Relaxed structures: Cu(001) on In2O3(0001) (corundum structure)

The metal film is strained to fit the substrate, and the learned potential PET-MAD placed it. DFT then relaxed the substrate's upper half and the film's two nearest planes, with the rest of the film rigid.

The substrate's slab alone (32 In and 48 O atoms), relaxed in r2SCAN+rVV10:
80
Lattice="5.4973 9.5216 0 -10.9946 0 0 0 0 25.9402" pbc="T T F"
In -8.248 1.589 5.5
In -2.75 1.589 5.5
In -5.499 6.35 5.5
In -0.002 6.35 5.5
O -4.728 1.693 5.641
O 0.769 1.693 5.641
O -7.166 3.248 5.644
O -1.669 3.248 5.644
O -4.6 4.583 5.643
O 0.897 4.583 5.643
O -1.979 6.454 5.641
O 3.518 6.454 5.641
O -4.418 8.009 5.644
O 1.08 8.009 5.644
O -1.851 9.344 5.643
O 3.646 9.344 5.643
In -5.498 0.001 6.588
In -0.001 0.001 6.588
In -2.749 4.762 6.588
In 2.748 4.762 6.588
In -5.497 3.174 7.047
In 0 3.174 7.047
In -2.749 7.935 7.047
In 2.749 7.935 7.047
O -9.33 0.003 8.082
O -3.833 0.003 8.082
O -6.331 1.441 8.082
O -0.834 1.441 8.082
O -9.076 3.316 8.079
O -3.579 3.316 8.079
O -6.582 4.763 8.082
O -1.084 4.763 8.082
O -3.582 6.201 8.082
O 1.915 6.201 8.082
O -6.328 8.077 8.079
O -0.83 8.077 8.079
In -8.246 1.587 8.978
In -2.749 1.587 8.978
In -5.497 6.348 8.978
In 0 6.348 8.978
In -2.749 4.76 9.599
In 2.748 4.76 9.599
In -0.001 9.521 9.599
In 5.497 9.521 9.599
O -7.402 0.143 10.532
O -1.905 0.143 10.532
O -9.918 1.575 10.532
O -4.421 1.575 10.532
O -7.421 3.038 10.533
O -1.924 3.038 10.533
O -4.653 4.904 10.532
O 0.844 4.904 10.532
O -7.169 6.336 10.532
O -1.672 6.336 10.532
O -4.673 7.799 10.533
O 0.825 7.799 10.533
In -5.499 3.171 11.558
In -0.002 3.171 11.558
In -2.75 7.932 11.558
In 2.747 7.932 11.558
In -8.248 1.584 12.024
In -2.751 1.584 12.024
In -5.499 6.345 12.024
In -0.002 6.345 12.024
O -6.396 1.765 12.953
O -0.899 1.765 12.953
O -3.833 3.098 12.954
O 1.664 3.098 12.954
O -6.269 4.651 12.953
O -0.771 4.651 12.953
O -3.647 6.526 12.953
O 1.85 6.526 12.953
O -1.085 7.858 12.954
O 4.413 7.858 12.954
O -3.52 9.411 12.953
O 1.977 9.411 12.953
In -2.751 4.758 13.069
In 2.747 4.758 13.069
In -0.002 9.519 13.069
In 5.495 9.519 13.069

The strained film alone (60 Cu atoms), relaxed in r2SCAN+rVV10:
60
Lattice="5.4973 9.5216 0 -10.9946 0 0 0 0 25.9402" pbc="T T F"
Cu -5.791 0.283 15.706
Cu -3.225 0.918 15.706
Cu -0.66 1.553 15.706
Cu -9.089 2.188 15.706
Cu -6.524 2.822 15.706
Cu -3.958 3.457 15.706
Cu -1.393 4.092 15.706
Cu 1.173 4.727 15.706
Cu -7.257 5.361 15.706
Cu -4.691 5.996 15.706
Cu -2.126 6.631 15.706
Cu 0.44 7.266 15.706
Cu 3.005 7.9 15.706
Cu -5.424 8.535 15.706
Cu -2.859 9.17 15.706
Cu -10.005 0.601 17.301
Cu -7.44 1.236 17.301
Cu -4.874 1.87 17.301
Cu -2.309 2.505 17.301
Cu 0.257 3.14 17.301
Cu -8.173 3.775 17.301
Cu -5.607 4.409 17.301
Cu -3.042 5.044 17.301
Cu -0.476 5.679 17.301
Cu 2.089 6.314 17.301
Cu -6.34 6.948 17.301
Cu -3.775 7.583 17.301
Cu -1.209 8.218 17.301
Cu 1.356 8.853 17.301
Cu 3.921 9.488 17.301
Cu -5.789 0.284 18.965
Cu -3.224 0.919 18.965
Cu -0.658 1.554 18.965
Cu -9.087 2.189 18.965
Cu -6.522 2.823 18.965
Cu -3.957 3.458 18.965
Cu -1.391 4.093 18.965
Cu 1.174 4.728 18.965
Cu -7.255 5.362 18.965
Cu -4.69 5.997 18.965
Cu -2.124 6.632 18.965
Cu 0.441 7.267 18.965
Cu 3.007 7.901 18.965
Cu -5.423 8.536 18.965
Cu -2.857 9.171 18.965
Cu -10.004 0.602 20.746
Cu -7.438 1.236 20.746
Cu -4.873 1.871 20.746
Cu -2.307 2.506 20.746
Cu 0.258 3.141 20.746
Cu -8.171 3.775 20.746
Cu -5.606 4.41 20.746
Cu -3.04 5.045 20.746
Cu -0.475 5.68 20.746
Cu 2.09 6.315 20.746
Cu -6.339 6.949 20.746
Cu -3.773 7.584 20.746
Cu -1.208 8.219 20.746
Cu 1.357 8.854 20.746
Cu 3.923 9.488 20.746
